Relaxed crystal structures

La4GeS2 (Cmcm), relaxed in r2SCAN:
{"group": "Cmcm", "cell": {"a": 4.244, "b": 13.579, "c": 14.075}, "sites": [["La", "4a", 0, 0, 0], ["La", "4c", 0, 0.4472, 0.25], ["La", "8f", 0, 0.2735, 0.6217], ["Ge", "4c", 0, 0.1089, 0.25], ["S", "8f", 0, 0.3646, 0.0616]]}

La4GeN2 (Cmcm), relaxed in r2SCAN:
{"group": "Cmcm", "cell": {"a": 4.045, "b": 12.561, "c": 12.793}, "sites": [["La", "4a", 0, 0, 0], ["La", "4c", 0, 0.4227, 0.25], ["La", "8f", 0, 0.2691, 0.6095], ["Ge", "4c", 0, 0.0965, 0.25], ["N", "8f", 0, 0.3588, 0.0543]]}

BaLa3GeN2 (Cmcm), relaxed in r2SCAN:
{"group": "Cmcm", "cell": {"a": 4.117, "b": 13.238, "c": 13.029}, "sites": [["Ba", "4a", 0, 0, 0], ["La", "4c", 0, 0.4136, 0.25], ["La", "8f", 0, 0.2771, 0.6085], ["Ge", "4c", 0, 0.0892, 0.25], ["N", "8f", 0, 0.3341, 0.0663]]}

La4NiN2 (Cmcm), relaxed in r2SCAN:
{"group": "Cmcm", "cell": {"a": 3.746, "b": 12.521, "c": 13.345}, "sites": [["La", "4a", 0, 0, 0], ["La", "4c", 0, 0.443, 0.25], ["La", "8f", 0, 0.2687, 0.6125], ["Ni", "4c", 0, 0.0977, 0.25], ["N", "8f", 0, 0.3612, 0.051]]}

La3BC2N (Cmcm), relaxed in r2SCAN:
{"group": "Cmcm", "cell": {"a": 5.512, "b": 5.547, "c": 16.293}, "sites": [["B", "4a", 0, 0, 0], ["La", "4c", 0, 0.0742, 0.25], ["N", "4c", 0, 0.5851, 0.25], ["La", "8f", 0, 0.571, 0.1004], ["C", "8f", 0, 0.0641, 0.0875]]}

BaLa2BC2O (Cmcm), relaxed in r2SCAN:
{"group": "Cmcm", "cell": {"a": 5.516, "b": 5.732, "c": 16.245}, "sites": [["B", "4a", 0, 0, 0], ["Ba", "4c", 0, 0.1076, 0.25], ["O", "4c", 0, 0.6083, 0.25], ["La", "8f", 0, 0.6059, 0.0947], ["C", "8f", 0, 0.15, 0.0727]]}

La3BeN3 (P4/mmm), relaxed in r2SCAN:
{"group": "P4/mmm", "cell": {"a": 3.799, "c": 8.231}, "sites": [["La", "1a", 0, 0, 0], ["La", "2h", 0.5, 0.5, 0.2993], ["Be", "1b", 0, 0, 0.5], ["N", "1c", 0.5, 0.5, 0], ["N", "2g", 0, 0, 0.3074]]}

La3BC2O (Cmcm), relaxed in r2SCAN:
{"group": "Cmcm", "cell": {"a": 5.444, "b": 5.449, "c": 16.289}, "sites": [["B", "4a", 0, 0, 0], ["La", "4c", 0, 0.034, 0.25], ["O", "4c", 0, 0.5367, 0.25], ["La", "8f", 0, 0.5317, 0.0974], ["C", "8f", 0, 0.0269, 0.0911]]}

SrLa2BeN3 (P4/mmm), relaxed in PBEsol:
{"group": "P4/mmm", "cell": {"a": 3.775, "c": 8.233}, "sites": [["Sr", "1a", 0, 0, 0], ["La", "2h", 0.5, 0.5, 0.2857], ["Be", "1b", 0, 0, 0.5], ["N", "1c", 0.5, 0.5, 0], ["N", "2g", 0, 0, 0.31]]}

La3BC2N (Cmcm), relaxed in PBEsol:
{"group": "Cmcm", "cell": {"a": 5.431, "b": 5.475, "c": 16.173}, "sites": [["B", "4a", 0, 0, 0], ["La", "4c", 0, 0.0792, 0.25], ["N", "4c", 0, 0.5899, 0.25], ["La", "8f", 0, 0.574, 0.0994], ["C", "8f", 0, 0.0679, 0.0882]]}

La3BN3 (P4/mmm), relaxed in PBEsol:
{"group": "P4/mmm", "cell": {"a": 3.767, "c": 7.868}, "sites": [["La", "1a", 0, 0, 0], ["La", "2h", 0.5, 0.5, 0.3066], ["B", "1b", 0, 0, 0.5], ["N", "1c", 0.5, 0.5, 0], ["N", "2g", 0, 0, 0.3213]]}

Ac3BC2N (Cmcm), relaxed in r2SCAN:
{"group": "Cmcm", "cell": {"a": 5.737, "b": 5.781, "c": 16.824}, "sites": [["B", "4a", 0, 0, 0], ["Ac", "4c", 0, 0.0818, 0.25], ["N", "4c", 0, 0.5969, 0.25], ["Ac", "8f", 0, 0.5792, 0.0994], ["C", "8f", 0, 0.0686, 0.0845]]}

La3BeCN2 (P4/mmm), relaxed in r2SCAN:
{"group": "P4/mmm", "cell": {"a": 3.863, "c": 8.401}, "sites": [["La", "1a", 0, 0, 0], ["La", "2h", 0.5, 0.5, 0.2938], ["Be", "1b", 0, 0, 0.5], ["C", "1c", 0.5, 0.5, 0], ["N", "2g", 0, 0, 0.3134]]}

La2AcBC2N (Cmcm), relaxed in r2SCAN:
{"group": "Cmcm", "cell": {"a": 5.574, "b": 5.616, "c": 16.519}, "sites": [["B", "4a", 0, 0, 0], ["Ac", "4c", 0, 0.0933, 0.25], ["N", "4c", 0, 0.5997, 0.25], ["La", "8f", 0, 0.5861, 0.0985], ["C", "8f", 0, 0.0838, 0.084]]}

Ac3BeN3 (P4/mmm), relaxed in r2SCAN:
{"group": "P4/mmm", "cell": {"a": 3.946, "c": 8.538}, "sites": [["Be", "1a", 0, 0, 0], ["Ac", "1b", 0, 0, 0.5], ["Ac", "2h", 0.5, 0.5, 0.1993], ["N", "1d", 0.5, 0.5, 0.5], ["N", "2g", 0, 0, 0.1881]]}

Ac3BC2N (P2/m), relaxed in r2SCAN:
{"group": "P2/m", "cell": {"a": 4.095, "b": 4.051, "c": 8.458, "beta": 96.8}, "sites": [["B", "1a", 0, 0, 0], ["Ac", "1c", 0, 0, 0.5], ["N", "1h", 0.5, 0.5, 0.5], ["Ac", "2n", 0.4315, 0.5, 0.198], ["C", "2m", 0.939, 0, 0.1684]]}

Ac3BC2N (Cmcm), relaxed in r2SCAN:
{"group": "Cmcm", "cell": {"a": 3.915, "b": 13.292, "c": 11.698}, "sites": [["N", "4a", 0, 0, 0], ["Ac", "4c", 0, 0.8941, 0.25], ["B", "4c", 0, 0.2462, 0.25], ["Ac", "8f", 0, 0.6284, 0.0607], ["C", "8f", 0, 0.2765, 0.1307]]}
